Relaxed structures from a DFT study of these cases:
- an O vacancy with added H near the interface of HfO2 on Si(001)
- an O vacancy near the interface of HfO2 on Si(001)

They can include metastable forms and reference structures, such as a clean host or a free molecule. Learned potentials proposed many of the starting structures, and made any amorphous part.

A periodic cell (H5Hf39O90Si104, charge -1), relaxed in r2SCAN:
238
Lattice="10.8885 0 0 0 10.8885 0 -0.3885 -0.5417 31.6355" pbc="T T T"
O 1.308 9.348 0.139
O 1.238 4.209 0.19
Si 7.616 8.353 0.378
Si 0.13 10.467 0.413
Si 5.325 10.671 0.425
Si 2.367 3.05 0.584
Si 10.859 5.181 0.643
Si 7.411 3.167 0.732
Si 5.806 4.977 0.731
Si 2.361 8.213 0.692
Si 1.189 1.304 1.702
Si 9.299 9.456 1.695
Si 6.506 1.311 1.826
Si 9.302 4 1.914
Si 3.955 4.094 1.932
Si 6.682 6.783 1.91
Si 3.901 9.481 1.889
Si 1.113 6.738 1.974
Si 7.993 -0.033 3.106
Si 2.533 0.01 3.182
Si 10.694 2.587 3.168
Si 5.263 8.109 3.237
Si 10.604 8.139 3.208
Si 5.202 2.64 3.278
Si 2.566 5.434 3.274
Si 8.051 5.455 3.289
Si 1.175 4.004 4.542
Si 1.139 9.512 4.529
Si 6.649 9.505 4.535
Si 3.859 1.305 4.639
Si 9.329 1.281 4.56
Si 6.621 4.046 4.571
Si 3.895 6.789 4.637
Si 9.37 6.788 4.669
Si 5.275 -0.05 5.925
Si 10.681 -0.05 5.934
Si 7.992 2.672 5.915
Si 10.747 5.39 5.938
Si 2.507 8.155 5.926
Si 7.975 8.155 5.949
Si 2.514 2.682 5.961
Si 5.26 5.403 5.952
Si 1.15 1.317 7.3
Si 6.628 1.317 7.299
Si 3.895 4.042 7.321
Si 9.36 4.036 7.276
Si 1.196 6.762 7.318
Si 6.624 6.782 7.298
Si 3.9 9.487 7.282
Si 9.34 9.488 7.327
Si 2.543 -0.036 8.621
Si 8.011 5.42 8.614
Si 5.246 8.12 8.645
Si 7.981 -0.035 8.677
Si 5.265 2.673 8.661
Si 10.7 2.688 8.653
Si 2.554 5.411 8.688
Si 10.703 8.115 8.666
Si 3.876 1.308 10.013
Si 9.351 1.339 10.024
Si 1.173 4.037 10.038
Si 6.653 4.074 9.976
Si 9.351 6.742 10.033
Si 3.93 6.765 10.048
Si 1.206 9.489 9.997
Si 6.593 9.48 10.025
Si -0.14 -0.018 11.332
Si 8.009 2.743 11.343
Si 5.218 -0.043 11.373
Si 2.537 2.665 11.388
Si 5.304 5.386 11.374
Si 10.725 5.404 11.405
Si 2.559 8.136 11.367
Si 7.944 8.08 11.352
Si 6.568 1.421 12.622
Si 9.35 9.484 12.586
Si 3.941 4.011 12.72
Si 1.255 6.748 12.737
Si 1.187 1.314 12.79
Si 9.368 4.05 12.791
Si 6.629 6.717 12.801
Si 3.881 9.477 12.789
Si 7.987 0.045 13.774
Si 10.692 8.135 13.921
Si 5.26 2.673 14.118
Si 2.661 5.391 14.076
Si 5.227 8.073 14.124
Si 2.536 -0.035 14.174
Si -0.125 2.718 14.162
Si 8.001 5.363 14.188
Si 6.682 9.603 15.128
Si 9.225 1.313 15.284
Si 9.485 6.762 15.382
Si 1.108 9.414 15.397
Si 1.322 4.09 15.514
Si 3.954 1.288 15.568
Si 6.591 4.002 15.577
Si 3.933 6.704 15.619
Si 8.137 8.349 16.369
Si 10.33 10.601 16.509
Si 1.994 7.621 16.609
Si 5.556 -0.022 16.721
Si 0.356 5.881 16.672
Si 7.667 2.277 16.755
Si 2.922 2.966 16.879
Si 5.154 5.184 17.056
O 9.191 9.485 17.193
O 6.622 1.101 17.344
O 7.027 7.645 17.307
O 4.051 4.005 17.611
H 8.369 2.835 17.943
O 10.613 0.42 17.999
H 2.197 8.08 18.007
O 5.018 9.87 17.964
O -0.015 5.436 18.201
O 2.384 2.354 18.328
O 5.77 5.749 18.489
Hf 5.975 8.01 18.94
Hf 9.236 10.218 19.263
Hf 0.988 1.387 19.417
O 7.702 8.996 19.394
O 3.902 7.879 19.583
O 1.672 10.293 19.558
Hf 3.679 9.99 19.676
O 8.093 0.888 19.849
O 10.601 2.857 19.784
O 8.584 6.171 19.836
O 4.301 1.063 19.918
Hf 10.125 4.88 19.916
O 5.954 3.01 19.994
Hf 3.913 3.171 20.091
Hf 6.818 4.979 20.324
O 10.094 8.756 20.341
O 2.469 4.578 20.469
O 8.492 3.784 20.567
O 5.476 9.748 20.623
Hf 6.242 0.921 20.716
O 6.492 7.137 20.674
O 10.483 0.389 20.764
O 4.809 5.069 20.979
O 2.055 1.971 21.073
Hf 3.346 6.63 21.115
Hf 8.333 7.848 21.128
Hf 9.214 2.031 21.314
O 0.331 5.299 21.531
Hf 0.862 9.607 21.477
O 1.53 7.66 21.608
O 2.966 10.077 21.636
O 7.614 9.908 21.892
O 7.331 1.943 22.119
O 4.041 2.895 22.172
Hf 1.646 3.821 22.218
O 4.433 7.646 22.326
O 6.916 5.039 22.402
O 9.144 6.405 22.419
O 5.247 0.513 22.618
O -0.231 2.827 22.551
Hf 3.205 0.909 22.697
Hf 5.676 9.142 22.719
O 10.241 8.787 22.933
O 3.079 5.361 22.983
Hf 0.159 6.783 23.001
Hf 5.086 4.521 23.098
O 1.091 -0.166 23.236
O 7.372 7.966 23.22
O 9.202 0.785 23.433
O 2.069 2.333 23.715
Hf 8.615 9.76 23.699
Hf 6.801 1.498 24.031
Hf 7.822 6.032 23.985
Hf 0.196 1.51 24.088
O 0.86 5.057 24.059
O 6.091 3.277 24.24
O 1.682 7.706 24.386
O 6.623 10.357 24.42
O 3.297 -0.206 24.473
O 5.624 5.935 24.527
O 4.921 8.589 24.74
H 2.857 3.311 24.776
O 9.91 6.663 24.831
Hf 2.618 5.983 24.953
O 8.507 4.441 25.19
O 3.467 3.931 25.278
Hf 1.657 9.605 25.267
O 5.148 1.391 25.581
O 0.263 2.879 25.567
O 8.806 9.628 25.699
O 0.707 0.419 25.796
O 7.968 1.518 25.756
Hf 10.478 4.817 25.773
O 7.604 7.063 25.802
Hf 4.805 10.302 25.833
Hf 5.631 7.258 26.078
O 1.371 5.678 26.541
O 3.643 6.773 26.514
Hf 9.378 7.793 26.55
O 0.317 8.725 26.699
Hf 4.324 2.721 26.812
Hf 7.706 3.291 26.787
O 3.065 9.538 26.765
O 5.793 4.1 26.904
O 6.187 9.233 27.045
Hf 7.96 -0.13 27.296
O 9.684 3.385 27.323
Hf 0.391 1.829 27.398
O 9.819 6.002 27.484
O 2.386 2.673 27.552
O 4.423 0.521 27.927
O 9.766 0.485 27.875
O 7.023 1.698 27.997
Hf 2.276 6.645 28.139
O 6.065 6.729 28.092
O 8.857 8.89 28.205
O 1.378 0.218 28.547
O 7.747 4.34 28.703
Hf -0.106 9.713 28.711
O 3.562 5.236 28.75
Hf 3.107 9.969 28.787
O 4.755 2.942 28.913
Hf 5.774 4.897 28.898
Hf 9.917 4.64 29.017
O 1.63 8.483 28.968
O 0.341 2.985 29.144
O 6.908 -0.449 29.192
O 1.059 5.405 29.181
O 4.354 8.472 29.189
Hf 6.342 8.466 29.188
Hf 2.277 3.654 29.329
Hf 5.662 1.156 29.39
O 7.471 7.338 30.473
O 10.177 10.231 30.521
O 4.392 -0.077 30.62
O 2.704 2.342 30.762
O 5.368 4.927 30.813
H 7.201 2.287 30.862
O 9.711 5.103 30.923
H 2.618 7 31.158
O 6.05 8.982 31.532

A periodic cell (H5Hf39O90Si104, charge +1), relaxed in r2SCAN:
238
Lattice="10.8885 0 0 0 10.8885 0 -0.3885 -0.5417 31.6355" pbc="T T T"
O 1.332 9.347 0.144
O 1.226 4.141 0.246
Si 7.642 8.359 0.369
Si 0.166 10.479 0.417
Si 5.353 10.679 0.42
Si 2.435 3.062 0.527
Si 0.014 5.179 0.633
Si 7.457 3.158 0.719
Si 5.85 4.958 0.715
Si 2.39 8.213 0.68
Si 1.256 1.309 1.674
Si 9.326 9.463 1.684
Si 6.54 1.315 1.819
Si 9.323 4.016 1.896
Si 3.991 4.099 1.916
Si 6.706 6.781 1.89
Si 3.93 9.481 1.879
Si 1.15 6.736 1.964
Si 8.016 -0.034 3.1
Si 10.74 2.598 3.132
Si 2.561 0.006 3.173
Si 5.292 8.109 3.224
Si 10.632 8.139 3.193
Si 5.229 2.643 3.267
Si 2.599 5.432 3.264
Si 8.069 5.455 3.279
Si 9.363 1.294 4.526
Si 1.201 4.007 4.524
Si 1.162 9.512 4.512
Si 6.673 9.505 4.523
Si 3.886 1.307 4.621
Si 6.642 4.048 4.559
Si 3.921 6.792 4.619
Si 9.391 6.79 4.648
Si 5.3 -0.052 5.915
Si 10.705 -0.046 5.914
Si 2.535 2.685 5.947
Si 8.015 2.677 5.897
Si 5.281 5.401 5.943
Si 10.768 5.389 5.923
Si 2.526 8.159 5.914
Si 7.995 8.156 5.939
Si 1.169 1.322 7.282
Si 6.65 1.321 7.283
Si 3.911 4.045 7.308
Si 9.376 4.041 7.261
Si 1.211 6.765 7.302
Si 6.64 6.784 7.284
Si 3.916 9.492 7.269
Si 9.358 9.495 7.309
Si 2.556 -0.031 8.615
Si 10.718 2.693 8.643
Si 8.021 5.418 8.608
Si 5.261 8.126 8.638
Si 7.997 -0.035 8.671
Si 5.284 2.678 8.654
Si 2.566 5.412 8.682
Si 10.718 8.121 8.657
Si 3.891 1.315 10.004
Si 9.368 1.345 10.011
Si 1.185 4.038 10.031
Si 6.665 4.075 9.973
Si 9.359 6.748 10.018
Si 3.94 6.771 10.037
Si 1.218 9.495 9.986
Si 6.605 9.483 10.016
Si -0.125 -0.013 11.336
Si 8.022 2.744 11.345
Si 5.229 -0.043 11.377
Si 2.548 2.671 11.392
Si 5.31 5.391 11.376
Si 10.726 5.405 11.403
Si 2.567 8.146 11.366
Si 7.949 8.081 11.356
Si 6.582 1.422 12.626
Si 9.357 9.49 12.582
Si 3.94 4.027 12.726
Si 1.245 6.766 12.726
Si 1.199 1.319 12.793
Si 9.37 4.055 12.794
Si 6.627 6.723 12.806
Si 3.885 9.481 12.791
Si 7.989 0.039 13.806
Si 10.692 8.147 13.956
Si 5.272 2.69 14.137
Si 2.65 5.408 14.098
Si 5.222 8.078 14.143
Si 2.546 -0.033 14.197
Si -0.121 2.722 14.17
Si 7.999 5.365 14.205
Si 6.683 9.591 15.153
Si 9.24 1.317 15.299
Si 9.472 6.765 15.408
Si 1.121 9.418 15.433
Si 1.315 4.088 15.525
Si 3.963 1.301 15.577
Si 6.598 4.018 15.61
Si 3.924 6.721 15.645
Si 8.118 8.341 16.43
Si 10.326 10.603 16.557
Si 0.339 5.868 16.715
Si 1.984 7.618 16.664
Si 5.558 -0.017 16.755
Si 7.685 2.287 16.789
Si 2.916 2.965 16.905
Si 5.148 5.2 17.107
O 9.177 9.489 17.209
O 6.644 1.1 17.344
O 6.988 7.646 17.334
O 4.039 4.015 17.604
O 10.577 0.439 18.024
H 8.389 2.832 17.979
O 5.008 9.89 17.979
H 2.158 8.049 18.071
O -0.023 5.426 18.232
O 2.361 2.344 18.322
O 5.74 5.758 18.54
Hf 5.966 8.007 19.015
Hf 9.205 10.244 19.3
O 7.695 8.995 19.41
Hf 0.975 1.405 19.455
O 1.661 10.304 19.545
O 3.901 7.9 19.581
Hf 3.669 10.007 19.703
O 10.568 2.857 19.81
O 8.061 0.909 19.897
O 4.301 1.074 19.944
O 8.562 6.168 19.854
O 5.949 3.018 20.038
Hf 10.099 4.878 19.96
Hf 3.911 3.178 20.164
O 10.097 8.758 20.298
Hf 6.805 4.97 20.424
O 2.458 4.574 20.477
O 8.479 3.789 20.634
O 5.468 9.752 20.64
O 6.496 7.141 20.747
O 10.467 0.394 20.78
Hf 6.221 0.925 20.78
O 4.795 5.072 21.04
O 2.051 1.982 21.082
Hf 3.331 6.632 21.126
Hf 8.361 7.858 21.162
Hf 9.186 2.033 21.365
O 0.326 5.292 21.549
Hf 0.841 9.59 21.452
O 1.509 7.659 21.571
O 2.932 10.087 21.644
O 7.612 9.889 21.89
O 7.296 1.961 22.201
O 4.016 2.899 22.225
Hf 1.643 3.832 22.257
O 4.4 7.678 22.337
O 9.134 6.369 22.432
O 6.881 4.937 22.491
O -0.26 2.843 22.596
O 5.224 0.494 22.659
Hf 3.188 0.893 22.736
Hf 5.682 9.125 22.745
O 3.032 5.446 22.929
O 10.19 8.761 22.855
Hf 0.162 6.797 22.996
O 1.045 -0.193 23.239
Hf 4.993 4.538 23.2
O 7.398 7.961 23.254
O 9.212 0.75 23.38
O 2.01 2.284 23.692
Hf 8.595 9.736 23.717
Hf 0.159 1.423 24.039
Hf 7.825 6.002 24.003
Hf 6.774 1.493 24.108
O 0.881 5.097 24.069
O 1.655 7.791 24.348
O 5.906 3.239 24.426
O 6.673 10.367 24.421
O 3.272 -0.194 24.521
O 5.708 5.997 24.512
O 4.957 8.611 24.758
Hf 2.662 6.066 24.945
O 9.962 6.715 24.855
O 3.605 4.247 25.123
H 1.495 3.076 25.187
O 8.605 4.425 25.187
Hf 1.641 9.604 25.305
O 0.597 2.999 25.577
O 5.183 1.323 25.652
O 8.047 1.536 25.741
O 8.845 9.631 25.716
O 0.669 0.464 25.781
Hf 10.549 4.923 25.786
O 7.673 7.03 25.833
Hf 4.761 10.279 25.915
Hf 5.706 7.28 26.095
Hf 4.471 3.033 26.395
O 1.452 5.764 26.545
O 3.715 6.857 26.501
Hf 9.402 7.808 26.586
O 0.329 8.768 26.735
Hf 7.878 3.285 26.845
O 3.029 9.509 26.806
O 6.033 4.208 26.886
O 6.234 9.204 27.053
Hf 8.025 -0.128 27.33
O 9.89 3.378 27.256
O 2.58 2.669 27.369
Hf 0.558 1.792 27.455
O 9.919 6.016 27.513
O 9.838 0.508 27.893
O 4.505 0.302 27.973
O 7.121 1.699 28.006
O 6.176 6.735 28.108
Hf 2.436 6.706 28.155
O 8.904 8.914 28.238
O 1.445 0.23 28.576
O 4.805 2.962 28.747
O 7.93 4.299 28.727
O 3.762 5.285 28.67
Hf -0.074 9.717 28.733
Hf 5.94 4.892 28.886
Hf 3.14 9.933 28.865
Hf 10.151 4.622 29.012
O 1.635 8.478 29.01
O 0.573 2.978 29.115
O 1.274 5.365 29.147
O 6.944 -0.449 29.196
Hf 2.584 3.634 29.158
O 4.334 8.36 29.174
Hf 6.345 8.472 29.194
Hf 5.663 1.164 29.288
O 7.487 7.337 30.471
O 10.208 10.264 30.538
O 4.408 -0.096 30.617
O 2.827 2.422 30.729
O 5.42 4.853 30.787
H 7.256 2.285 30.863
O 9.836 5.132 30.884
H 2.652 6.997 31.153
O 6.069 8.981 31.538

A periodic cell (H5Hf39O90Si104, charge +1), relaxed in r2SCAN:
238
Lattice="10.8885 0 0 0 10.8885 0 -0.3885 -0.5417 31.6355" pbc="T T T"
O 1.323 9.353 0.142
O 1.23 4.196 0.223
Si 7.638 8.365 0.376
Si 0.146 10.473 0.405
Si 5.351 10.685 0.42
Si 2.379 3.056 0.574
Si 10.863 5.187 0.64
Si 7.433 3.176 0.72
Si 5.824 4.983 0.72
Si 2.38 8.216 0.673
Si 1.209 1.306 1.694
Si 9.318 9.466 1.693
Si 6.529 1.325 1.822
Si 9.308 4.008 1.913
Si 3.969 4.102 1.921
Si 6.699 6.789 1.902
Si 3.92 9.487 1.873
Si 1.13 6.745 1.959
Si 8.008 -0.024 3.103
Si 2.551 0.011 3.172
Si 10.713 2.595 3.159
Si 5.28 8.119 3.227
Si 10.626 8.148 3.2
Si 5.221 2.654 3.27
Si 2.581 5.441 3.264
Si 8.061 5.461 3.288
Si 9.345 1.291 4.546
Si 1.191 4.013 4.528
Si 1.158 9.518 4.517
Si 6.665 9.512 4.524
Si 3.878 1.312 4.62
Si 6.633 4.055 4.565
Si 3.91 6.798 4.619
Si 9.387 6.796 4.652
Si 5.293 -0.044 5.916
Si 10.701 -0.044 5.923
Si 2.529 2.691 5.947
Si 8.003 2.683 5.907
Si 5.272 5.409 5.944
Si 10.762 5.395 5.929
Si 2.521 8.165 5.918
Si 7.99 8.163 5.939
Si 1.166 1.326 7.285
Si 6.642 1.325 7.289
Si 3.906 4.049 7.309
Si 9.372 4.046 7.265
Si 1.208 6.77 7.306
Si 6.636 6.789 7.284
Si 3.913 9.497 7.271
Si 9.355 9.496 7.314
Si 2.555 -0.026 8.617
Si 10.717 2.698 8.645
Si 8.018 5.425 8.61
Si 5.26 8.131 8.639
Si 7.995 -0.031 8.672
Si 5.28 2.683 8.658
Si 2.565 5.416 8.684
Si 10.717 8.125 8.662
Si 3.891 1.318 10.007
Si 9.369 1.347 10.012
Si 1.186 4.041 10.031
Si 6.666 4.079 9.974
Si 3.943 6.773 10.036
Si 9.36 6.751 10.021
Si 1.22 9.498 9.987
Si 6.607 9.486 10.016
Si -0.122 -0.009 11.337
Si 8.025 2.748 11.344
Si 5.235 -0.039 11.376
Si 2.549 2.675 11.393
Si 5.315 5.395 11.377
Si 10.73 5.407 11.403
Si 2.573 8.149 11.365
Si 7.953 8.086 11.358
Si 6.59 1.424 12.625
Si 9.363 9.493 12.583
Si 3.946 4.029 12.724
Si 1.252 6.767 12.723
Si 1.202 1.323 12.794
Si 9.376 4.056 12.794
Si 6.635 6.726 12.806
Si 3.895 9.484 12.789
Si 8.001 0.047 13.808
Si 10.702 8.149 13.952
Si 5.278 2.689 14.133
Si 2.658 5.41 14.096
Si 5.235 8.084 14.142
Si 2.555 -0.03 14.19
Si -0.116 2.725 14.174
Si 8.009 5.367 14.204
Si 6.7 9.594 15.153
Si 9.25 1.319 15.309
Si 9.488 6.763 15.405
Si 1.135 9.419 15.425
Si 1.327 4.088 15.524
Si 3.971 1.299 15.574
Si 6.608 4.013 15.601
Si 3.937 6.724 15.637
Si 8.143 8.346 16.425
Si 10.35 10.604 16.558
Si 0.359 5.872 16.712
Si 2.002 7.625 16.66
Si 5.566 -0.02 16.751
Si 7.689 2.287 16.794
Si 2.929 2.964 16.904
Si 5.159 5.198 17.088
O 9.207 9.484 17.211
O 6.642 1.103 17.347
O 7.01 7.649 17.324
O 4.051 4.019 17.593
O 10.619 0.426 18.029
H 8.386 2.84 17.983
O 5.019 9.879 17.972
H 2.177 8.06 18.064
O 0.006 5.431 18.23
O 2.386 2.341 18.327
O 5.766 5.756 18.514
Hf 5.983 8.015 18.997
Hf 9.253 10.222 19.309
O 7.728 8.989 19.401
Hf 1.009 1.395 19.462
O 3.914 7.879 19.594
O 1.684 10.294 19.568
Hf 3.688 9.994 19.708
O 10.613 2.857 19.802
O 8.592 6.164 19.838
O 8.11 0.896 19.864
O 4.328 1.06 19.927
O 5.982 3.01 19.997
Hf 10.132 4.878 19.957
Hf 3.948 3.167 20.164
Hf 6.839 4.97 20.365
O 10.119 8.749 20.357
O 2.494 4.571 20.493
O 8.513 3.784 20.614
O 5.503 9.731 20.621
Hf 6.262 0.906 20.738
O 6.512 7.133 20.707
O 10.501 0.388 20.79
O 4.834 5.056 21.015
O 2.088 1.975 21.096
Hf 3.364 6.622 21.143
Hf 8.361 7.846 21.153
Hf 9.227 2.024 21.355
O 0.356 5.304 21.547
Hf 0.882 9.599 21.501
O 1.555 7.658 21.623
O 2.985 10.074 21.652
O 7.646 9.905 21.89
O 7.333 1.941 22.137
O 4.094 2.87 22.213
Hf 1.656 3.829 22.247
O 4.451 7.65 22.34
O 6.938 5.03 22.43
O 9.167 6.397 22.423
O 5.265 0.481 22.631
O -0.21 2.833 22.567
Hf 3.223 0.896 22.734
Hf 5.704 9.133 22.738
O 10.263 8.787 22.941
O 3.104 5.361 22.995
Hf 0.18 6.787 23.019
Hf 5.113 4.512 23.146
O 1.115 -0.163 23.249
O 7.407 7.97 23.234
O 9.224 0.792 23.427
O 2.089 2.335 23.73
Hf 8.639 9.765 23.713
Hf 7.851 6.033 24.002
Hf 0.216 1.51 24.105
Hf 6.822 1.497 24.054
O 0.887 5.058 24.067
O 6.151 3.292 24.294
O 1.7 7.71 24.397
O 6.663 10.354 24.433
O 3.309 -0.208 24.498
O 5.648 5.946 24.54
O 4.948 8.596 24.745
H 2.889 3.319 24.771
O 9.934 6.668 24.84
Hf 2.646 5.993 24.962
O 8.543 4.447 25.197
O 3.514 3.938 25.258
Hf 1.673 9.601 25.289
O 5.168 1.386 25.568
O 0.288 2.881 25.578
O 8.848 9.632 25.707
O 0.719 0.414 25.807
O 8.006 1.519 25.759
Hf 10.508 4.817 25.782
O 7.63 7.063 25.816
Hf 4.827 10.302 25.847
Hf 5.656 7.265 26.089
O 1.402 5.674 26.546
O 3.667 6.785 26.52
Hf 9.399 7.792 26.564
O 0.345 8.717 26.727
Hf 4.355 2.728 26.799
Hf 7.729 3.302 26.782
O 3.089 9.529 26.779
O 5.814 4.115 26.911
O 6.218 9.239 27.05
Hf 7.988 -0.12 27.295
O 9.706 3.383 27.332
Hf 0.414 1.831 27.407
O 2.418 2.677 27.53
O 9.853 6.001 27.492
O 4.444 0.523 27.92
O 9.788 0.489 27.887
O 7.028 1.71 27.981
Hf 2.292 6.654 28.141
O 6.092 6.74 28.098
O 8.873 8.892 28.215
O 1.401 0.223 28.556
O 7.77 4.345 28.702
O 3.592 5.258 28.749
Hf -0.083 9.717 28.713
Hf 3.128 9.969 28.792
O 4.757 2.953 28.91
Hf 5.801 4.907 28.891
Hf 9.949 4.638 29.017
O 1.66 8.489 28.99
O 0.383 2.992 29.145
O 6.934 -0.43 29.196
O 1.092 5.404 29.19
O 4.402 8.501 29.212
Hf 6.385 8.48 29.18
Hf 2.328 3.66 29.303
Hf 5.676 1.164 29.373
O 7.5 7.348 30.48
O 10.186 10.24 30.524
O 4.417 -0.05 30.634
O 2.724 2.363 30.762
O 5.382 4.933 30.811
H 7.24 2.297 30.86
O 9.719 5.109 30.925
H 2.641 7 31.147
O 6.083 9.001 31.553

A periodic cell (H5Hf39O90Si104, charge +1), relaxed in r2SCAN:
238
Lattice="10.8885 0 0 0 10.8885 0 -0.3885 -0.5417 31.6355" pbc="T T T"
O 1.339 9.341 0.143
O 1.224 4.15 0.246
Si 7.646 8.356 0.374
Si 0.172 10.471 0.409
Si 5.361 10.68 0.42
Si 2.418 3.056 0.548
Si 0.001 5.175 0.647
Si 7.454 3.164 0.721
Si 5.84 4.962 0.721
Si 2.397 8.207 0.678
Si 1.247 1.301 1.683
Si 9.333 9.46 1.683
Si 6.543 1.317 1.822
Si 9.321 4.006 1.91
Si 3.987 4.093 1.924
Si 6.709 6.778 1.895
Si 3.935 9.48 1.876
Si 1.152 6.734 1.965
Si 8.023 -0.034 3.099
Si 10.738 2.59 3.145
Si 2.567 0.003 3.174
Si 5.296 8.11 3.226
Si 10.639 8.139 3.195
Si 5.234 2.642 3.272
Si 2.6 5.431 3.269
Si 8.071 5.454 3.286
Si 9.365 1.287 4.535
Si 1.205 4.004 4.527
Si 1.17 9.51 4.515
Si 6.68 9.504 4.522
Si 3.892 1.303 4.623
Si 6.645 4.047 4.564
Si 3.926 6.791 4.621
Si 9.398 6.79 4.649
Si 5.308 -0.053 5.915
Si 10.714 -0.05 5.919
Si 2.542 2.683 5.948
Si 8.02 2.675 5.901
Si 5.287 5.401 5.946
Si 10.775 5.388 5.925
Si 2.534 8.158 5.916
Si 8.003 8.156 5.939
Si 1.178 1.32 7.285
Si 6.657 1.319 7.285
Si 3.919 4.043 7.309
Si 9.384 4.04 7.262
Si 1.22 6.763 7.303
Si 6.65 6.783 7.284
Si 3.926 9.491 7.269
Si 9.368 9.491 7.311
Si 2.568 -0.032 8.616
Si 10.729 2.693 8.643
Si 8.031 5.418 8.609
Si 5.272 8.125 8.638
Si 8.008 -0.036 8.671
Si 5.294 2.677 8.655
Si 2.576 5.411 8.682
Si 10.729 8.12 8.659
Si 3.903 1.314 10.005
Si 9.379 1.344 10.01
Si 1.197 4.037 10.03
Si 6.677 4.074 9.973
Si 9.371 6.746 10.019
Si 3.953 6.769 10.035
Si 1.232 9.493 9.986
Si 6.617 9.482 10.015
Si -0.111 -0.012 11.333
Si 8.035 2.743 11.344
Si 5.245 -0.043 11.377
Si 2.56 2.671 11.391
Si 5.324 5.39 11.375
Si 10.74 5.403 11.403
Si 2.584 8.144 11.365
Si 7.963 8.082 11.355
Si 6.599 1.421 12.626
Si 9.372 9.492 12.579
Si 3.955 4.026 12.723
Si 1.262 6.763 12.724
Si 1.212 1.319 12.792
Si 9.385 4.052 12.793
Si 6.643 6.723 12.802
Si 3.904 9.48 12.789
Si 8.01 0.043 13.807
Si 10.711 8.151 13.948
Si 5.287 2.689 14.135
Si 2.667 5.405 14.097
Si 5.243 8.08 14.141
Si 2.563 -0.032 14.19
Si -0.106 2.72 14.172
Si 8.015 5.365 14.2
Si 6.708 9.591 15.152
Si 9.259 1.316 15.308
Si 9.492 6.766 15.395
Si 1.14 9.42 15.426
Si 1.335 4.082 15.525
Si 3.977 1.299 15.575
Si 6.615 4.015 15.604
Si 3.944 6.722 15.638
Si 8.149 8.344 16.426
Si 10.355 -0.284 16.564
Si 5.575 -0.018 16.747
Si 0.361 5.874 16.695
Si 2.006 7.622 16.655
Si 7.698 2.287 16.79
Si 2.935 2.96 16.911
Si 5.163 5.197 17.095
O 9.212 9.483 17.216
O 6.652 1.102 17.344
O 7.018 7.643 17.325
O 4.056 4.015 17.595
O 10.62 0.429 18.036
H 8.397 2.836 17.981
O 5.025 9.883 17.969
H 2.172 8.053 18.064
O -0.011 5.439 18.212
O 2.394 2.336 18.337
O 5.761 5.756 18.525
Hf 5.986 8.005 18.997
Hf 9.247 10.223 19.312
O 7.725 8.985 19.404
Hf 1.008 1.401 19.471
O 3.919 7.886 19.58
O 1.688 10.305 19.577
Hf 3.696 9.989 19.695
O 10.617 2.87 19.809
O 8.57 6.164 19.844
O 8.098 0.895 19.873
Hf 10.111 4.888 19.931
O 4.318 1.059 19.957
O 5.977 3.006 20.009
Hf 3.949 3.163 20.18
Hf 6.822 4.963 20.395
O 10.108 8.756 20.372
O 2.477 4.569 20.462
O 8.505 3.781 20.607
O 5.504 9.732 20.617
O 6.499 7.132 20.723
O 10.487 0.395 20.779
Hf 6.256 0.899 20.76
O 4.817 5.05 21.029
O 2.07 1.983 21.129
Hf 3.359 6.634 21.14
Hf 8.345 7.85 21.161
Hf 9.213 2.03 21.343
O 0.329 5.32 21.523
Hf 0.88 9.611 21.494
O 1.546 7.665 21.605
O 3 10.05 21.648
O 7.642 9.891 21.898
O 7.33 1.937 22.162
O 4.087 2.856 22.224
Hf 1.617 3.876 22.193
O 4.44 7.657 22.342
O 9.164 6.417 22.437
O 6.924 4.985 22.455
O 5.26 0.457 22.639
O -0.205 2.806 22.569
Hf 3.233 0.855 22.718
Hf 5.698 9.126 22.756
O 3.06 5.394 22.933
Hf 0.185 6.811 23.027
O 10.295 8.82 22.972
O 1.141 -0.057 23.167
Hf 5.064 4.511 23.183
O 7.409 7.966 23.254
O 9.192 0.771 23.448
Hf 8.621 9.728 23.742
O 2.101 2.367 23.776
O 0.878 5.057 24.043
Hf 7.849 6.007 24.015
Hf 0.127 1.471 24.109
Hf 6.838 1.494 24.093
O 6.072 3.264 24.341
O 1.701 7.722 24.376
O 6.671 10.363 24.446
O 3.305 -0.197 24.509
H 2.542 2.929 24.466
O 5.696 5.972 24.518
O 4.96 8.606 24.755
O 9.958 6.671 24.854
Hf 2.664 5.965 24.953
O 3.589 4.085 25.126
O 8.572 4.427 25.205
Hf 1.69 9.562 25.321
O 0.299 2.867 25.541
O 5.174 1.373 25.606
O 8.855 9.617 25.727
O 0.713 0.389 25.77
O 8.036 1.524 25.774
Hf 10.54 4.817 25.775
O 7.66 7.042 25.828
Hf 4.815 10.298 25.892
Hf 5.685 7.267 26.095
Hf 4.408 2.949 26.538
O 1.438 5.664 26.542
O 3.693 6.798 26.492
Hf 9.416 7.773 26.589
O 0.359 8.71 26.73
Hf 7.817 3.294 26.847
O 3.082 9.485 26.791
O 5.952 4.189 26.895
O 6.236 9.207 27.052
Hf 8.024 -0.133 27.331
O 9.798 3.387 27.343
Hf 0.49 1.821 27.383
O 2.509 2.672 27.397
O 9.906 5.994 27.51
O 4.501 0.352 27.943
O 9.834 0.496 27.878
O 7.096 1.702 28.015
Hf 2.367 6.667 28.134
O 6.141 6.735 28.104
O 8.912 8.899 28.232
O 1.447 0.215 28.538
O 7.849 4.323 28.739
O 3.69 5.269 28.686
Hf -0.056 9.719 28.719
O 4.762 2.951 28.785
Hf 3.147 9.936 28.836
Hf 5.881 4.9 28.894
Hf 10.09 4.627 29.029
O 1.657 8.468 28.999
O 0.521 2.972 29.107
O 6.945 -0.447 29.198
Hf 2.491 3.624 29.201
O 1.21 5.372 29.178
O 4.374 8.41 29.208
Hf 6.367 8.471 29.192
Hf 5.66 1.16 29.309
O 7.492 7.33 30.477
O 10.224 10.256 30.526
O 4.418 -0.078 30.624
O 2.794 2.398 30.745
O 5.381 4.871 30.8
H 7.256 2.287 30.867
O 9.788 5.119 30.916
H 2.661 6.99 31.155
O 6.087 8.989 31.548
